Relaxed structures from a DFT study of an O vacancy in a stack of monoclinic ZrO2(010) between TiN(001) electrodes with 5.5 more O per nm²

They can include metastable forms and reference structures, such as a clean host or a free molecule. Learned potentials proposed many of the starting structures, and made any amorphous part.

A periodic cell (N60O123Ti60Zr56), relaxed in r2SCAN:
299
Lattice="10.6607 0 0 3.6445 10.1684 0 0.5174 -0.2549 30.6042" pbc="T T T"
Ti 11.763 4.286 0.012
Ti 3.375 6.158 0.013
Ti 5.834 7.739 0.018
Ti 12.163 8.548 0.045
Ti 8.284 9.314 0.034
N 4.82 1.336 0.148
N 11.272 2.23 0.092
N 7.209 3.043 0.148
N 11.95 6.412 0.136
Ti 9.858 6.672 0.071
N 6.105 9.871 0.107
N 8.927 0.446 0.193
N 3.055 3.894 0.181
N 9.563 4.709 0.242
N 5.406 5.641 0.181
N 7.835 7.255 0.216
N 3.683 8.157 0.185
N 10.216 8.957 0.217
N 0.361 0.092 2.212
Ti 8.974 0.514 2.209
N 6.88 0.933 2.191
Ti 4.793 1.364 2.184
N 2.736 1.775 2.195
Ti 11.329 2.152 2.151
N 9.263 2.6 2.179
Ti 7.203 3.03 2.217
N 5.12 3.479 2.162
Ti 3.048 3.834 2.223
N 11.657 4.295 2.153
N 7.497 5.152 2.21
Ti 5.426 5.595 2.25
N 3.367 6.036 2.173
Ti 11.967 6.423 2.245
N 9.898 6.829 2.202
N 5.762 7.734 2.178
Ti 3.698 8.205 2.218
N 12.278 8.548 2.179
N 8.145 9.402 2.159
Ti 6.059 9.899 2.182
Ti 9.57 4.681 2.253
Ti 7.831 7.259 2.264
Ti 10.216 8.995 2.26
N 8.951 0.508 4.343
Ti 6.887 0.929 4.343
N 4.809 1.349 4.315
Ti 2.74 1.762 4.327
N 11.341 2.19 4.314
Ti 9.278 2.604 4.332
N 7.202 3.041 4.319
Ti 5.12 3.461 4.317
N 3.059 3.886 4.325
Ti 11.668 4.285 4.28
N 9.587 4.717 4.343
Ti 7.505 5.148 4.338
N 5.441 5.597 4.332
Ti 3.374 6.014 4.292
N 11.968 6.421 4.332
Ti 9.896 6.837 4.334
N 7.826 7.279 4.349
Ti 5.754 7.73 4.308
N 3.687 8.141 4.341
Ti 12.281 8.561 4.332
N 10.209 8.97 4.341
Ti 8.141 9.41 4.274
N 6.07 9.833 4.317
Ti 0.353 0.1 4.372
Ti 4.801 1.31 6.436
N 2.755 1.764 6.443
Ti 7.234 3.03 6.417
N 5.143 3.469 6.444
Ti 3.049 3.89 6.441
Ti 9.601 4.681 6.433
Ti 5.429 5.626 6.42
Ti 11.995 6.394 6.416
Ti 7.809 7.313 6.429
Ti 3.697 8.114 6.442
Ti 10.18 8.988 6.427
N 8.136 9.396 6.445
N 0.34 0.085 6.507
Ti 8.949 0.546 6.451
N 6.884 0.927 6.48
Ti 11.347 2.21 6.475
N 9.283 2.608 6.482
N 11.667 4.304 6.486
N 7.519 5.162 6.458
N 3.376 6.014 6.477
N 9.896 6.835 6.481
N 5.748 7.719 6.481
N 12.277 8.56 6.486
Ti 6.079 9.826 6.469
N 4.861 1.414 8.407
N 3.128 3.85 8.43
N 5.473 5.573 8.419
N 11.963 6.476 8.411
N 5.976 9.832 8.432
N 11.394 2.172 8.465
N 7.224 3.037 8.508
N 9.572 4.691 8.461
N 7.855 7.284 8.505
N 10.187 8.951 8.461
N 8.925 0.556 8.597
Ti 5.157 3.48 8.567
Ti 9.928 6.741 8.632
N 3.669 8.114 8.574
Ti 0.314 0.156 8.704
Ti 6.899 0.976 8.665
Ti 7.464 5.165 8.716
Ti 12.25 8.499 8.667
Ti 5.718 7.762 8.791
Ti 11.755 4.257 8.946
Ti 3.349 6.004 8.904
Ti 2.898 1.629 9.009
Ti 9.324 2.701 9.032
Ti 8.281 9.21 9.036
O 3.716 0.386 10.277
O 2.09 5.165 10.328
O 5.101 3.389 10.531
O 10.666 3.558 10.469
O 7.47 5.069 10.548
O 10.149 6.252 10.509
O 6.093 8.124 10.536
O 10.732 0.556 10.629
O 6.797 0.826 10.602
O 4.331 6.102 10.582
O 12.007 8.592 10.567
O 2.478 2.502 10.675
O 8.939 8.612 10.755
O 8.551 2.528 10.953
Zr 8.784 0.287 11.477
Zr 3.533 4.401 11.528
Zr 9.142 4.647 11.546
Zr 6.425 2.508 11.847
Zr 11.542 2.149 11.936
Zr 10.59 7.606 11.958
Zr 7.852 9.782 11.979
Zr 5.248 7.193 12.121
O 4.901 1.29 12.816
O 9.101 6.274 12.839
O 3.659 6.056 12.927
O 10.057 1.087 12.991
O 12.062 8.872 13.048
O 2.176 0.948 13.117
O 2.281 3.569 13.071
O 10.353 3.625 13.097
O 5 3.693 13.132
O 7.679 3.702 13.123
O 4.171 8.573 13.146
O 7.479 1.113 13.164
O 6.752 8.582 13.176
O 11.642 6.322 13.31
O 9.408 8.815 13.252
O 6.397 6.156 13.411
Zr 3.608 2.287 14.128
Zr 13.316 7.389 14.066
Zr 8.946 2.326 14.171
Zr 8.051 7.286 14.226
Zr 6.247 4.523 14.624
Zr 11.591 4.626 14.557
Zr 5.365 9.61 14.559
Zr 10.759 9.704 14.624
O 3.456 0.568 15.29
O 8.741 0.649 15.417
O 7.915 5.647 15.424
O 2.547 5.708 15.367
O 2.161 3.191 15.686
O 4.808 3.177 15.681
O 10.171 3.225 15.667
O 3.918 8.281 15.677
O 6.583 8.282 15.746
O 9.271 8.273 15.729
O 11.925 8.309 15.701
O 7.49 3.171 15.783
O 0.785 0.61 15.977
O 6.093 0.627 16.018
O 5.263 5.668 16.048
O 10.584 5.692 16.018
Zr 3.568 4.603 16.736
Zr 13.39 9.657 16.746
Zr 8.929 4.566 16.81
Zr 8.036 9.671 16.752
Zr 6.201 2.299 17.244
Zr 11.568 2.298 17.172
Zr 5.338 7.376 17.213
Zr 10.678 7.384 17.198
O 4.493 1.203 17.946
O 3.631 6.295 17.935
O 9.853 1.203 17.954
O 8.985 6.291 17.952
O 2.334 3.683 18.258
O 10.35 3.676 18.305
O 4.125 8.775 18.337
O 6.787 8.772 18.275
O 9.458 8.775 18.343
O 12.123 8.776 18.264
O 5.002 3.685 18.357
O 7.681 3.666 18.378
O 1.84 1.21 18.644
O 7.156 1.215 18.705
O 6.289 6.286 18.688
O 11.649 6.295 18.659
Zr 8.926 2.248 19.372
Zr 3.549 2.293 19.379
Zr 8.013 7.388 19.365
Zr 13.36 7.379 19.376
Zr 11.627 4.568 19.779
Zr 10.723 9.637 19.808
Zr 5.39 9.668 19.822
Zr 6.272 4.588 19.871
O 2.654 5.657 20.548
O 7.983 5.68 20.521
O 3.456 0.582 20.57
O 8.758 0.606 20.599
O 10.173 3.21 20.835
O 2.162 3.193 20.945
O 4.825 3.165 20.889
O 9.27 8.25 20.887
O 3.954 8.274 20.885
O 6.6 8.264 20.947
O 11.952 8.273 20.927
O 0.754 0.617 21.225
O 10.649 5.699 21.234
O 6.096 0.517 21.282
O 7.497 3.316 21.293
O 5.283 5.661 21.284
Zr 9.053 4.666 21.942
Zr 3.595 4.574 22.012
Zr 8 9.604 22.002
Zr 13.403 9.655 21.987
Zr 6.128 2.179 22.414
Zr 11.52 2.317 22.429
Zr 10.685 7.436 22.435
Zr 5.345 7.345 22.472
O 3.654 6.257 23.214
O 8.988 6.274 23.194
O 4.539 1.099 23.262
O 9.933 1.106 23.288
O 2.313 3.692 23.504
O 10.184 3.662 23.536
O 4.084 8.722 23.527
O 6.741 8.714 23.498
O 9.42 8.762 23.526
O 12.067 8.833 23.46
O 5.106 3.65 23.565
O 1.897 1.181 23.726
O 11.665 6.295 23.809
O 7.336 1.547 23.916
O 6.35 6.17 23.852
Zr 3.511 2.274 24.636
Zr 7.952 7.35 24.637
Zr 13.277 7.39 24.609
Zr 9.206 2.021 24.939
Zr 5.226 9.754 25.026
Zr 10.563 9.767 24.997
Zr 11.596 4.677 25.108
Zr 6.194 4.597 25.235
O 3.148 0.656 25.842
O 13.204 5.73 25.911
O 7.837 5.755 25.897
O 11.774 8.398 26.027
O 8.384 0.67 26.108
O 10.941 0.852 26.062
O 2.165 3.191 26.125
O 4.785 3.164 26.109
O 10.245 3.369 26.111
O 6.398 8.342 26.136
O 3.762 8.366 26.075
O 9.114 8.353 26.087
O 5.708 0.609 26.242
O 7.534 3.256 26.243
O 10.484 5.91 26.333
O 5.101 5.66 26.427
Zr 9.07 4.72 27.322
Zr 7.773 9.638 27.296
Zr 3.577 4.405 27.362
Zr 13.216 9.632 27.359
Zr 6.201 2.087 27.552
Zr 5.072 7.376 27.57
Zr 10.524 7.674 27.603
Zr 11.553 2.272 27.67
O 4.415 1.155 28.374
O 4.173 8.956 28.455
O 2.073 0.783 28.606
O 10 3.316 28.586
O 2.029 3.784 28.621
O 12.218 8.349 28.616
O 9.12 8.824 28.65
O 7.399 0.929 28.683
O 10.197 0.985 28.668
O 5.282 3.522 28.665
O 3.896 5.998 28.67
O 6.582 7.727 28.745
O 7.735 4.854 28.768
O 10.116 6.157 28.783
Ti 0.742 -0.082 30.013
Ti 3.323 1.259 30.057
Ti 9.784 2.414 30.287
Ti 7.394 0.77 30.502
Ti 7.944 4.903 30.541
Ti 5.51 3.327 30.592

A periodic cell (N60O123Ti60Zr56, net moment 1 μB), relaxed in r2SCAN:
299
Lattice="10.6607 0 0 3.6445 10.1684 0 0.5174 -0.2549 30.6042" pbc="T T T"
Ti 5.841 7.714 0.021
Ti 8.292 9.291 0.017
N 4.837 1.322 0.147
N 11.263 2.244 0.114
N 11.957 6.407 0.141
Ti 9.868 6.66 0.067
N 6.118 9.856 0.117
N 8.934 0.429 0.202
N 7.214 3.039 0.157
N 3.057 3.893 0.198
N 9.569 4.701 0.248
N 5.413 5.631 0.191
N 7.845 7.242 0.228
N 3.685 8.146 0.197
N 10.227 8.95 0.223
N 0.366 0.087 2.221
Ti 8.978 0.503 2.207
N 6.885 0.925 2.196
Ti 4.801 1.354 2.185
N 2.74 1.767 2.199
Ti 11.329 2.151 2.15
N 9.265 2.594 2.193
Ti 7.209 3.023 2.22
N 5.122 3.472 2.17
Ti 3.045 3.832 2.229
N 11.66 4.292 2.165
N 7.502 5.145 2.22
N 3.371 6.029 2.183
Ti 11.973 6.421 2.25
N 9.904 6.824 2.211
N 5.766 7.725 2.193
Ti 3.693 8.198 2.221
N 12.283 8.542 2.191
N 8.152 9.393 2.163
Ti 6.061 9.891 2.183
Ti 9.579 4.675 2.258
Ti 5.429 5.587 2.259
Ti 7.839 7.252 2.272
Ti 10.229 8.985 2.264
N 8.953 0.502 4.348
Ti 6.89 0.923 4.347
N 4.812 1.343 4.318
Ti 2.742 1.756 4.332
N 11.343 2.185 4.321
Ti 9.28 2.598 4.34
N 7.205 3.036 4.325
Ti 5.122 3.455 4.324
N 3.061 3.882 4.331
Ti 11.67 4.279 4.296
N 9.59 4.712 4.349
Ti 7.509 5.142 4.345
N 5.443 5.592 4.338
Ti 3.375 6.012 4.303
N 11.97 6.417 4.335
Ti 9.9 6.832 4.342
Ti 5.756 7.725 4.317
N 3.689 8.136 4.346
N 10.212 8.965 4.344
Ti 8.143 9.405 4.282
N 6.072 9.827 4.323
Ti 0.355 0.095 4.376
N 7.828 7.273 4.355
Ti 12.284 8.557 4.351
Ti 4.802 1.306 6.442
N 2.755 1.761 6.447
Ti 7.234 3.026 6.423
N 5.144 3.465 6.448
Ti 3.05 3.886 6.446
Ti 9.602 4.677 6.44
Ti 5.43 5.622 6.425
Ti 11.994 6.393 6.423
Ti 7.81 7.309 6.435
Ti 3.696 8.111 6.45
Ti 10.18 8.985 6.433
N 8.135 9.393 6.448
N 0.34 0.082 6.511
Ti 8.948 0.541 6.46
N 6.884 0.922 6.484
Ti 11.348 2.205 6.484
N 9.284 2.604 6.486
N 11.668 4.299 6.494
N 7.52 5.157 6.463
N 3.376 6.011 6.484
N 9.896 6.831 6.486
N 5.749 7.716 6.487
N 12.277 8.557 6.494
Ti 6.08 9.822 6.479
N 4.86 1.414 8.411
N 3.127 3.848 8.435
N 5.472 5.571 8.424
N 11.961 6.473 8.417
N 5.968 9.831 8.437
N 11.393 2.168 8.472
N 7.223 3.033 8.512
N 9.571 4.688 8.465
N 7.854 7.279 8.511
N 10.183 8.948 8.469
N 8.923 0.555 8.601
Ti 5.156 3.478 8.575
Ti 9.929 6.736 8.642
N 3.666 8.112 8.58
Ti 0.313 0.153 8.724
Ti 6.894 0.973 8.677
Ti 7.463 5.166 8.722
Ti 12.246 8.499 8.674
Ti 5.714 7.756 8.796
Ti 3.344 6.002 8.911
Ti 2.894 1.632 9.019
Ti 9.319 2.699 9.045
Ti 11.753 4.253 8.955
Ti 8.278 9.203 9.052
O 3.71 0.388 10.28
O 2.086 5.165 10.331
O 5.093 3.392 10.53
O 10.66 3.561 10.472
O 7.466 5.067 10.547
O 10.142 6.257 10.511
O 6.088 8.124 10.533
O 10.729 0.552 10.632
O 6.79 0.827 10.601
O 4.325 6.106 10.582
O 12.004 8.593 10.569
O 2.469 2.506 10.673
O 8.925 8.616 10.758
O 8.549 2.527 10.95
Zr 8.777 0.288 11.488
Zr 3.53 4.406 11.538
Zr 9.136 4.651 11.557
Zr 11.536 2.156 11.948
Zr 6.415 2.513 11.856
Zr 10.584 7.609 11.968
Zr 7.84 9.795 11.991
Zr 5.234 7.205 12.126
O 4.894 1.3 12.82
O 9.092 6.281 12.84
O 3.65 6.065 12.927
O 10.05 1.095 12.992
O 12.05 8.88 13.046
O 2.169 0.951 13.107
O 2.269 3.573 13.067
O 10.343 3.631 13.098
O 4.99 3.701 13.124
O 7.67 3.711 13.112
O 4.155 8.583 13.144
O 7.472 1.12 13.156
O 6.736 8.59 13.172
O 9.395 8.823 13.248
O 11.633 6.331 13.305
O 6.387 6.163 13.401
Zr 3.593 2.296 14.136
Zr 13.304 7.401 14.073
Zr 8.93 2.337 14.176
Zr 8.036 7.298 14.228
Zr 6.228 4.537 14.625
Zr 11.577 4.636 14.566
Zr 5.347 9.622 14.564
Zr 10.744 9.71 14.629
O 3.443 0.572 15.278
O 8.726 0.656 15.407
O 2.532 5.718 15.363
O 7.896 5.657 15.417
O 2.143 3.199 15.681
O 4.789 3.191 15.67
O 10.153 3.239 15.665
O 3.902 8.296 15.673
O 6.566 8.29 15.739
O 9.256 8.282 15.722
O 11.91 8.318 15.697
O 7.471 3.175 15.754
O 0.775 0.625 15.976
O 6.077 0.636 16.009
O 5.245 5.679 16.043
O 10.571 5.705 16.015
Zr 3.547 4.611 16.742
Zr 8.909 4.579 16.806
Zr 8.02 9.678 16.755
Zr 13.374 9.676 16.753
Zr 6.182 2.309 17.232
Zr 11.538 2.313 17.183
Zr 5.317 7.39 17.21
Zr 10.662 7.396 17.203
O 4.459 1.226 17.917
O 9.82 1.231 17.933
O 3.607 6.311 17.928
O 8.963 6.306 17.942
O 2.3 3.697 18.251
O 4.97 3.7 18.335
O 7.643 3.687 18.326
O 10.315 3.696 18.315
O 4.107 8.791 18.331
O 6.77 8.781 18.267
O 9.44 8.791 18.335
O 12.106 8.784 18.255
O 1.803 1.225 18.651
O 7.124 1.229 18.694
O 6.271 6.307 18.678
O 11.616 6.312 18.673
Zr 3.52 2.305 19.37
Zr 8.881 2.281 19.378
Zr 8 7.399 19.369
Zr 13.339 7.396 19.38
Zr 6.242 4.601 19.837
Zr 11.586 4.585 19.8
Zr 5.378 9.677 19.821
Zr 10.713 9.652 19.81
O 3.465 0.576 20.521
O 8.781 0.589 20.544
O 2.639 5.666 20.533
O 7.966 5.678 20.515
O 10.137 3.21 20.847
O 2.137 3.201 20.937
O 4.795 3.193 20.865
O 3.946 8.283 20.878
O 6.598 8.276 20.939
O 9.27 8.261 20.875
O 11.941 8.28 20.93
O 7.477 3.257 21.112
O 6.113 0.542 21.28
O 0.78 0.605 21.263
O 5.292 5.667 21.292
O 10.632 5.678 21.273
Zr 3.577 4.591 21.997
Zr 8.967 4.633 21.961
Zr 8.013 9.63 21.988
Zr 13.388 9.677 21.991
Zr 6.124 2.247 22.386
Zr 11.509 2.327 22.431
Zr 10.672 7.416 22.433
Zr 5.34 7.374 22.458
O 4.447 1.186 23.135
O 9.81 1.21 23.193
O 3.633 6.288 23.176
O 8.953 6.306 23.159
O 2.314 3.714 23.492
O 10.25 3.715 23.531
O 6.755 8.738 23.485
O 4.085 8.761 23.529
O 9.429 8.79 23.526
O 12.081 8.812 23.461
O 5.069 3.679 23.553
O 1.81 1.229 23.813
O 7.164 1.402 23.903
O 6.305 6.237 23.89
O 11.64 6.307 23.854
Zr 3.518 2.292 24.604
Zr 7.969 7.359 24.624
Zr 13.295 7.379 24.603
Zr 8.945 2.29 24.704
Zr 5.291 9.726 25.035
Zr 10.658 9.743 24.979
Zr 11.603 4.635 25.094
Zr 6.226 4.587 25.174
O 3.321 0.606 25.738
O 7.903 5.715 25.845
O 8.634 0.685 25.886
O 2.596 5.693 25.885
O 4.806 3.142 26.096
O 2.182 3.17 26.135
O 10.226 3.295 26.071
O 3.823 8.306 26.063
O 9.187 8.306 26.082
O 11.857 8.399 26.071
O 7.514 3.231 26.248
O 6.475 8.33 26.176
O 5.864 0.558 26.321
O 11.227 0.686 26.304
O 10.556 5.861 26.384
O 5.167 5.624 26.465
Zr 7.877 9.644 27.237
Zr 3.59 4.41 27.325
Zr 9.099 4.691 27.302
Zr 13.304 9.668 27.281
Zr 6.203 2.117 27.574
Zr 5.107 7.354 27.562
Zr 10.578 7.663 27.607
Zr 11.566 2.253 27.661
O 4.435 1.145 28.367
O 4.202 8.937 28.471
O 10.019 3.311 28.584
O 2.054 3.789 28.634
O 12.259 8.378 28.633
O 2.095 0.801 28.66
O 7.442 0.96 28.676
O 10.21 0.982 28.703
O 5.267 3.528 28.696
O 3.895 5.998 28.672
O 9.149 8.8 28.66
O 7.756 4.825 28.761
O 10.131 6.158 28.801
O 6.588 7.647 28.788
Ti 0.759 -0.102 29.997
Ti 3.345 1.244 30.062
Ti 9.797 2.399 30.275
Ti 7.396 0.768 30.485
Ti 7.956 4.89 30.529
Ti 5.516 3.335 30.596
Ti 12.294 4.019 30.575
Ti 3.891 5.9 30.598
Ti 12.682 8.301 30.585

A periodic cell (N60O123Ti60Zr56, net moment 1 μB), relaxed in HSE06:
299
Lattice="10.6607 0 0 3.6445 10.1684 0 0.5174 -0.2549 30.6042" pbc="T T T"
Ti 4.972 3.643 0.021
Ti 3.354 6.172 0.023
Ti 12.135 8.562 0.013
Ti 8.298 9.233 0.031
N 11.19 2.282 0.146
Ti 9.856 6.649 0.09
Ti 5.811 7.692 0.064
N 6.129 9.859 0.122
N 8.92 0.433 0.211
N 4.835 1.317 0.167
N 7.196 3.049 0.188
N 3.04 3.923 0.22
N 5.39 5.636 0.21
N 11.942 6.412 0.162
N 3.662 8.157 0.219
N 10.213 8.95 0.235
N 9.545 4.704 0.264
N 7.841 7.243 0.25
N 0.355 0.09 2.23
Ti 8.951 0.521 2.219
N 6.865 0.937 2.201
Ti 4.797 1.352 2.191
N 2.724 1.769 2.207
Ti 11.288 2.15 2.161
N 9.24 2.606 2.205
Ti 7.203 3.019 2.249
N 5.099 3.482 2.175
N 11.644 4.302 2.162
N 7.482 5.155 2.233
N 3.353 6.047 2.188
N 9.893 6.824 2.219
N 5.745 7.733 2.203
Ti 3.677 8.239 2.232
N 12.27 8.549 2.192
N 8.134 9.394 2.162
Ti 6.062 9.92 2.201
Ti 3.003 3.803 2.258
Ti 9.581 4.669 2.294
Ti 5.39 5.593 2.301
Ti 11.962 6.429 2.282
Ti 7.836 7.261 2.309
Ti 10.206 9.004 2.293
N 8.934 0.509 4.344
N 4.792 1.35 4.325
Ti 2.725 1.752 4.339
N 11.331 2.189 4.318
Ti 9.259 2.596 4.349
N 7.182 3.047 4.327
Ti 5.097 3.475 4.319
N 3.049 3.886 4.332
Ti 11.665 4.275 4.296
N 9.571 4.719 4.349
Ti 7.479 5.158 4.341
Ti 3.372 6.025 4.298
N 11.952 6.419 4.338
Ti 9.878 6.846 4.34
Ti 5.75 7.723 4.315
N 3.672 8.143 4.348
Ti 12.256 8.571 4.346
Ti 8.145 9.399 4.283
N 6.053 9.832 4.331
Ti 0.319 0.103 4.38
Ti 6.884 0.926 4.356
N 5.43 5.602 4.352
N 7.815 7.278 4.37
N 10.199 8.969 4.356
Ti 8.914 0.558 6.436
N 2.739 1.764 6.423
Ti 7.226 3.039 6.395
N 5.131 3.481 6.44
Ti 3.019 3.885 6.418
Ti 9.611 4.681 6.397
Ti 5.398 5.645 6.402
Ti 11.995 6.389 6.391
Ti 7.802 7.319 6.424
Ti 3.684 8.111 6.435
Ti 10.148 8.979 6.423
N 0.311 0.095 6.494
N 6.861 0.937 6.495
Ti 4.789 1.303 6.452
Ti 11.319 2.219 6.454
N 9.261 2.609 6.487
N 11.656 4.3 6.493
N 7.509 5.155 6.459
N 3.362 6.022 6.478
N 9.893 6.823 6.479
N 5.728 7.731 6.501
N 12.267 8.56 6.495
N 8.117 9.403 6.456
Ti 6.081 9.826 6.487
N 4.838 1.482 8.393
N 11.362 2.175 8.445
N 3.117 3.845 8.407
N 9.577 4.689 8.448
N 5.448 5.593 8.418
N 11.959 6.458 8.412
N 5.887 9.88 8.427
N 7.201 3.045 8.497
N 7.874 7.258 8.507
N 10.186 8.92 8.459
N 8.893 0.576 8.576
Ti 5.117 3.515 8.553
Ti 9.961 6.647 8.632
N 3.647 8.107 8.558
Ti 0.279 0.208 8.689
Ti 6.904 1.045 8.662
Ti 7.456 5.15 8.701
Ti 12.245 8.476 8.66
Ti 5.646 7.737 8.773
Ti 11.757 4.221 8.929
Ti 3.33 5.983 8.9
Ti 2.927 1.56 9.031
Ti 9.306 2.715 9.015
Ti 8.359 9.074 9.064
O 3.782 0.281 10.221
O 2.1 5.089 10.313
O 5.086 3.422 10.528
O 10.653 3.545 10.455
O 7.501 5.067 10.514
O 10.174 6.231 10.514
O 6.053 8.088 10.492
O 11.999 8.61 10.548
O 10.692 0.566 10.602
O 6.774 0.849 10.579
O 4.282 6.127 10.592
O 2.466 2.395 10.651
O 8.971 8.557 10.775
O 8.527 2.541 10.934
Zr 8.759 0.307 11.461
Zr 9.147 4.642 11.546
Zr 3.546 4.437 11.555
Zr 6.411 2.524 11.842
Zr 11.533 2.146 11.928
Zr 10.608 7.589 11.967
Zr 7.901 9.783 11.973
Zr 5.241 7.217 12.121
O 4.874 1.309 12.786
O 9.111 6.282 12.833
O 10.024 1.115 12.948
O 3.678 6.073 12.939
O 2.283 3.572 13.05
O 12.06 8.868 13.038
O 7.465 1.121 13.146
O 10.352 3.63 13.094
O 5.002 3.696 13.13
O 7.671 3.705 13.105
O 6.765 8.607 13.144
O 2.135 0.978 13.155
O 4.183 8.572 13.17
O 9.42 8.818 13.243
O 11.661 6.326 13.314
O 6.399 6.178 13.399
Zr 3.593 2.295 14.132
Zr 13.32 7.398 14.083
Zr 8.933 2.336 14.161
Zr 8.05 7.294 14.215
Zr 6.24 4.545 14.62
Zr 11.59 4.632 14.562
Zr 5.374 9.624 14.573
Zr 10.769 9.708 14.622
O 3.466 0.571 15.277
O 8.747 0.65 15.388
O 2.543 5.712 15.364
O 7.912 5.656 15.404
O 2.148 3.206 15.677
O 4.795 3.201 15.668
O 10.156 3.24 15.656
O 3.915 8.302 15.684
O 6.583 8.295 15.735
O 9.271 8.284 15.715
O 11.925 8.325 15.698
O 7.474 3.187 15.752
O 0.789 0.618 15.982
O 6.096 0.63 16.007
O 5.257 5.678 16.045
O 10.583 5.698 16.014
Zr 3.564 4.615 16.739
Zr 8.047 9.678 16.749
Zr 8.924 4.581 16.797
Zr 13.392 9.68 16.75
Zr 6.195 2.304 17.228
Zr 11.551 2.307 17.179
Zr 5.334 7.387 17.212
Zr 10.676 7.388 17.2
O 4.485 1.219 17.919
O 9.842 1.228 17.931
O 3.635 6.307 17.933
O 8.986 6.302 17.94
O 2.323 3.685 18.246
O 4.994 3.684 18.34
O 7.666 3.675 18.324
O 10.337 3.685 18.308
O 4.13 8.779 18.335
O 6.795 8.77 18.263
O 9.465 8.776 18.333
O 12.13 8.773 18.252
O 1.826 1.223 18.646
O 7.152 1.224 18.683
O 6.296 6.304 18.677
O 11.644 6.308 18.664
Zr 3.535 2.296 19.366
Zr 8.896 2.273 19.367
Zr 8.016 7.393 19.364
Zr 13.354 7.392 19.375
Zr 6.258 4.604 19.84
Zr 11.604 4.586 19.793
Zr 5.396 9.68 19.821
Zr 10.728 9.657 19.809
O 3.468 0.576 20.523
O 8.787 0.59 20.545
O 2.643 5.667 20.535
O 7.973 5.678 20.514
O 10.143 3.218 20.838
O 2.141 3.21 20.934
O 4.798 3.201 20.869
O 3.954 8.292 20.878
O 6.606 8.286 20.942
O 9.278 8.269 20.87
O 11.948 8.29 20.928
O 7.476 3.271 21.121
O 6.112 0.548 21.268
O 0.785 0.605 21.257
O 5.297 5.667 21.291
O 10.639 5.678 21.262
Zr 8.986 4.631 21.947
Zr 3.586 4.594 21.992
Zr 8.03 9.632 21.987
Zr 13.407 9.681 21.988
Zr 6.126 2.242 22.389
Zr 11.52 2.321 22.431
Zr 10.687 7.41 22.426
Zr 5.352 7.37 22.461
O 4.46 1.186 23.136
O 9.831 1.208 23.193
O 3.65 6.286 23.175
O 8.975 6.298 23.153
O 2.326 3.705 23.487
O 10.261 3.702 23.525
O 6.784 8.716 23.489
O 4.111 8.753 23.532
O 9.458 8.781 23.513
O 12.107 8.795 23.459
O 5.081 3.664 23.567
O 1.822 1.227 23.815
O 7.186 1.388 23.887
O 6.318 6.234 23.899
O 11.65 6.307 23.859
Zr 3.515 2.295 24.602
Zr 7.989 7.332 24.612
Zr 13.31 7.368 24.602
Zr 8.949 2.283 24.698
Zr 5.314 9.725 25.044
Zr 10.692 9.732 24.969
Zr 11.598 4.639 25.101
Zr 6.219 4.594 25.193
O 3.334 0.609 25.729
O 7.905 5.707 25.848
O 8.656 0.675 25.871
O 2.591 5.69 25.88
O 2.167 3.18 26.141
O 4.782 3.156 26.109
O 10.207 3.3 26.069
O 3.842 8.3 26.061
O 9.228 8.295 26.056
O 11.879 8.398 26.076
O 6.5 8.342 26.209
O 5.895 0.557 26.309
O 11.253 0.674 26.316
O 7.49 3.228 26.256
O 10.559 5.844 26.408
O 5.165 5.625 26.486
Zr 7.948 9.631 27.178
Zr 3.573 4.426 27.342
Zr 9.097 4.685 27.32
Zr 13.329 9.655 27.265
Zr 6.166 2.126 27.579
Zr 5.109 7.349 27.586
Zr 10.6 7.654 27.623
Zr 11.565 2.256 27.67
O 4.434 1.084 28.369
O 4.212 8.949 28.478
O 10.032 3.317 28.592
O 2.05 3.793 28.647
O 12.256 8.403 28.64
O 9.14 8.759 28.647
O 2.057 0.863 28.721
O 7.395 1.019 28.712
O 10.194 0.976 28.691
O 5.234 3.506 28.717
O 3.888 6.002 28.686
O 7.788 4.818 28.798
O 10.156 6.168 28.825
O 6.542 7.579 28.848
Ti 0.694 -0.063 29.972
Ti 3.385 1.176 30.066
Ti 9.79 2.479 30.303
Ti 7.373 0.817 30.501
Ti 12.307 4.031 30.594
Ti 7.934 4.907 30.567
